Relaxed structures: I-42m Ag2BaGeS4(001) on P42/mnm SnO2(100)

2 cells of Ag2BaGeS4(001) on 6 of SnO2(100), with [1-10] along [010]; the film is strained by −0.2% and −1.4% in the plane and +1.2% along its normal. The learned potential PET-MAD placed the film on the substrate, for up to three pairs of terminations. DFT then relaxed up to 6 Å on each side of the interface, with the rest of the substrate held and the rest of the film rigid, and the same atoms of each slab alone.

The interface (24 Ag, 12 Ba, 12 Ge, 96 O, 48 S and 48 Sn atoms), relaxed in r2SCAN+rVV10:
240
Lattice="0 9.5039 0 -9.6145 0 0 0 0 56" pbc="T T F"
O -6.41 1.725 6.534
O -3.206 1.725 6.534
O -0.001 1.725 6.534
O -6.41 6.477 6.534
O -3.206 6.477 6.534
O -0.001 6.477 6.534
Sn -8.013 2.321 7.568
Sn -4.808 2.321 7.568
Sn -1.603 2.321 7.568
Sn -8.013 7.073 7.568
Sn -4.808 7.073 7.568
Sn -1.603 7.073 7.568
O -6.41 3.425 8.427
O -3.205 3.425 8.427
O 0 3.425 8.427
O -6.41 8.177 8.427
O -3.205 8.177 8.427
O 0 8.177 8.427
O -8.013 0.973 9.085
O -4.809 0.973 9.085
O -1.604 0.973 9.085
O -8.013 5.725 9.085
O -4.809 5.725 9.085
O -1.604 5.725 9.085
Sn -6.411 0.005 9.97
Sn -3.206 0.005 9.97
Sn -0.001 0.005 9.97
Sn -6.411 4.757 9.97
Sn -3.206 4.757 9.97
Sn -0.001 4.757 9.97
O -8.013 3.822 10.877
O -4.809 3.822 10.877
O -1.604 3.822 10.877
O -8.013 8.574 10.877
O -4.809 8.574 10.877
O -1.604 8.574 10.877
O -6.41 1.451 11.429
O -3.205 1.451 11.429
O 0 1.451 11.429
O -6.41 6.203 11.429
O -3.205 6.203 11.429
O 0 6.203 11.429
Sn -8.012 2.376 12.342
Sn -4.807 2.376 12.342
Sn -1.602 2.376 12.342
Sn -8.012 7.128 12.342
Sn -4.807 7.128 12.342
Sn -1.602 7.128 12.342
O -6.41 3.3 13.265
O -3.205 3.3 13.265
O 0 3.3 13.265
O -6.41 8.052 13.265
O -3.205 8.052 13.265
O 0 8.052 13.265
O -8.012 0.923 13.794
O -4.807 0.923 13.794
O -1.602 0.923 13.794
O -8.012 5.676 13.794
O -4.807 5.676 13.794
O -1.602 5.676 13.794
Sn -6.41 0 14.718
Sn -3.205 0 14.718
Sn 0 0 14.718
Sn -6.41 4.752 14.718
Sn -3.205 4.752 14.718
Sn 0 4.752 14.718
O -8.012 3.828 15.641
O -4.807 3.828 15.641
O -1.602 3.828 15.641
O -8.012 8.58 15.641
O -4.807 8.58 15.641
O -1.602 8.58 15.641
O -6.41 1.452 16.17
O -3.205 1.452 16.17
O 0 1.452 16.17
O -6.41 6.204 16.17
O -3.205 6.204 16.17
O 0 6.204 16.17
Sn -8.012 2.376 17.094
Sn -4.807 2.376 17.094
Sn -1.602 2.376 17.094
Sn -8.012 7.128 17.094
Sn -4.807 7.128 17.094
Sn -1.602 7.128 17.094
O -6.41 3.3 18.017
O -3.205 3.3 18.017
O 0 3.3 18.017
O -6.41 8.052 18.017
O -3.205 8.052 18.017
O 0 8.052 18.017
O -8.012 0.923 18.546
O -4.807 0.923 18.546
O -1.602 0.923 18.546
O -8.012 5.676 18.546
O -4.807 5.676 18.546
O -1.602 5.676 18.546
Sn -6.41 0 19.47
Sn -3.205 0 19.47
Sn 0 0 19.47
Sn -6.41 4.752 19.47
Sn -3.205 4.752 19.47
Sn 0 4.752 19.47
O -8.016 3.823 20.39
O -4.816 3.802 20.354
O -1.596 3.833 20.387
O -8.014 8.575 20.383
O -4.811 8.588 20.38
O -1.592 8.556 20.356
O -6.43 1.434 20.939
O -3.187 1.429 20.937
O -9.598 6.188 20.939
O -3.222 6.18 20.941
O -0.001 1.446 20.957
O -6.41 6.196 20.951
Sn -4.819 2.353 21.807
Sn -1.588 7.105 21.817
Sn -4.812 7.176 21.847
Sn -8.021 2.386 21.863
Sn -1.602 2.411 21.852
Sn -8.008 7.141 21.861
O -3.255 3.368 22.647
O -3.15 8.125 22.638
O -6.408 3.351 22.716
O -6.426 8.126 22.743
O -0.002 8.107 22.732
O -9.61 3.356 22.782
O -4.855 5.782 23.334
O -1.567 1.03 23.355
O -7.958 1.054 23.429
O -4.772 1.07 23.393
O -8.072 5.801 23.423
O -1.637 5.802 23.398
Sn -3.292 4.723 24.137
Sn -6.469 4.733 24.173
Sn -3.135 9.447 24.163
Sn -9.556 9.497 24.197
Sn -6.318 9.454 24.331
Sn -0.083 4.675 24.363
O -4.649 8.468 24.929
O -1.826 3.784 25.03
O -7.965 4.04 25.317
O -4.885 4.139 25.305
O -8.016 8.766 25.276
O -1.518 8.851 25.299
Ag -3.202 1.901 26.539
S -5.605 1.207 26.593
S -0.635 5.94 26.569
Ag -7.998 6.774 26.647
S -0.732 2.037 26.869
S -5.62 6.879 26.956
Ge -0.845 4.033 27.816
Ba -6.037 4.023 27.861
Ge -5.721 8.849 27.909
Ba -1.091 8.753 27.969
S -2.844 4.199 28.796
S -7.622 8.983 29.072
S -8.847 4.165 29.323
S -3.985 8.964 29.272
Ag -3.382 1.913 29.718
Ag -8.184 6.605 29.762
Ag -3.423 6.46 30.006
Ag -8.244 1.759 30.095
S -1.039 1.19 30.699
S -5.803 2.318 30.703
S -5.814 5.931 30.68
S -1.021 7.045 30.722
Ge -5.86 4.131 31.963
Ba -1.053 4.13 31.964
Ba -5.861 8.882 31.964
Ge -1.053 8.883 31.963
S -7.688 4.133 33.214
S -4.035 4.128 33.217
S -8.842 8.88 33.217
S -2.881 8.885 33.214
Ag -8.263 1.756 33.987
Ag -3.456 1.755 33.989
Ag -8.263 6.507 33.989
Ag -3.456 6.508 33.987
S -5.858 1.191 34.747
S -1.053 2.316 34.749
S -1.05 5.943 34.747
S -5.86 7.068 34.749
Ba -5.861 4.13 36.014
Ge -1.053 4.131 36.013
Ge -5.86 8.883 36.013
Ba -1.053 8.882 36.014
S -8.842 4.128 37.267
S -2.881 4.133 37.264
S -7.688 8.885 37.264
S -4.035 8.88 37.267
Ag -8.263 1.755 38.038
Ag -3.456 1.756 38.036
Ag -8.263 6.508 38.036
Ag -3.456 6.507 38.038
S -1.05 1.191 38.796
S -5.86 2.316 38.799
S -5.858 5.943 38.796
S -1.053 7.068 38.799
Ge -5.86 4.131 40.062
Ba -1.053 4.13 40.063
Ba -5.861 8.882 40.063
Ge -1.053 8.883 40.062
S -7.688 4.133 41.313
S -4.035 4.128 41.316
S -8.842 8.88 41.316
S -2.881 8.885 41.313
Ag -8.263 1.756 42.086
Ag -3.456 1.755 42.088
Ag -8.263 6.507 42.088
Ag -3.456 6.508 42.086
S -5.858 1.191 42.846
S -1.053 2.316 42.848
S -1.05 5.943 42.846
S -5.86 7.068 42.848
Ba -5.861 4.13 44.113
Ge -1.053 4.131 44.111
Ge -5.86 8.883 44.111
Ba -1.053 8.882 44.113
S -8.834 4.119 45.343
S -2.89 4.15 45.341
S -7.697 8.902 45.341
S -4.026 8.871 45.343
Ag -3.463 1.761 46.137
Ag -8.27 6.513 46.137
Ag -8.262 1.761 46.259
Ag -3.455 6.513 46.259
S -1.096 1.173 46.938
S -5.903 5.924 46.938
S -5.82 2.344 46.962
S -1.012 7.095 46.962
Ba -1.057 4.13 48.021
Ba -5.864 8.882 48.021
Ge -5.863 4.143 48.292
Ge -1.056 8.895 48.292
Ag -8.267 1.773 49.389
Ag -3.46 6.525 49.389
S -7.741 4.085 49.471
S -3.981 4.215 49.466
S -2.934 8.837 49.471
S -8.789 8.967 49.466

The strained slab of I-42m Ag2BaGeS4(001) alone (24 Ag, 12 Ba, 12 Ge and 48 S atoms), relaxed in r2SCAN+rVV10:
96
Lattice="0 9.5039 0 -9.6145 0 0 0 0 36" pbc="T T F"
S -5.783 1.298 6.552
Ag -3.462 1.802 6.645
S -1.143 2.304 6.568
S -0.979 6.049 6.553
Ag -8.274 6.554 6.644
S -5.953 7.058 6.565
Ge -1.063 4.183 7.744
Ge -5.871 8.934 7.744
Ba -5.869 4.178 8.032
Ba -1.061 8.929 8.033
S -8.874 4.145 9.077
S -2.865 4.227 9.079
S -4.066 8.894 9.076
S -7.672 8.982 9.082
Ag -3.469 1.81 9.767
Ag -8.273 6.563 9.766
Ag -8.277 1.813 9.934
Ag -3.467 6.562 9.93
S -1.079 1.256 10.695
S -5.855 2.361 10.698
S -5.884 6.008 10.693
S -1.047 7.113 10.698
Ge -5.871 4.186 11.939
Ba -1.064 4.185 11.94
Ba -5.871 8.937 11.94
Ge -1.063 8.938 11.939
S -7.698 4.189 13.19
S -4.045 4.184 13.194
S -8.852 8.936 13.194
S -2.891 8.941 13.19
Ag -8.273 1.811 13.963
Ag -3.466 1.81 13.965
Ag -8.273 6.562 13.965
Ag -3.466 6.563 13.963
S -5.868 1.246 14.723
S -1.063 2.371 14.725
S -1.061 5.998 14.723
S -5.87 7.123 14.725
Ba -5.871 4.185 15.99
Ge -1.063 4.186 15.989
Ge -5.871 8.938 15.989
Ba -1.064 8.937 15.99
S -8.852 4.184 17.243
S -2.891 4.189 17.24
S -7.698 8.941 17.24
S -4.045 8.936 17.243
Ag -8.273 1.81 18.015
Ag -3.466 1.811 18.012
Ag -8.273 6.563 18.012
Ag -3.466 6.562 18.015
S -1.061 1.246 18.773
S -5.87 2.371 18.775
S -5.868 5.998 18.773
S -1.063 7.123 18.775
Ge -5.871 4.186 20.038
Ba -1.064 4.185 20.039
Ba -5.871 8.937 20.039
Ge -1.063 8.938 20.038
S -7.698 4.189 21.289
S -4.045 4.184 21.293
S -8.852 8.936 21.293
S -2.891 8.941 21.289
Ag -8.273 1.811 22.062
Ag -3.466 1.81 22.064
Ag -8.273 6.562 22.064
Ag -3.466 6.563 22.062
S -5.868 1.246 22.822
S -1.063 2.371 22.824
S -1.061 5.998 22.822
S -5.87 7.123 22.824
Ba -5.871 4.185 24.089
Ge -1.063 4.186 24.088
Ge -5.871 8.938 24.088
Ba -1.064 8.937 24.089
S -8.844 4.174 25.32
S -2.9 4.205 25.317
S -4.037 8.926 25.32
S -7.707 8.957 25.317
Ag -3.473 1.816 26.113
Ag -8.28 6.568 26.113
Ag -8.273 1.816 26.235
Ag -3.466 6.568 26.235
S -1.106 1.228 26.914
S -5.83 2.399 26.938
S -5.913 5.98 26.914
S -1.023 7.151 26.938
Ba -1.067 4.186 27.997
Ba -5.875 8.938 27.997
Ge -5.873 4.199 28.268
Ge -1.066 8.95 28.268
Ag -8.278 1.829 29.365
S -7.752 4.14 29.448
S -3.992 4.27 29.442
Ag -3.47 6.58 29.365
S -2.945 8.892 29.448
S -8.799 9.022 29.442
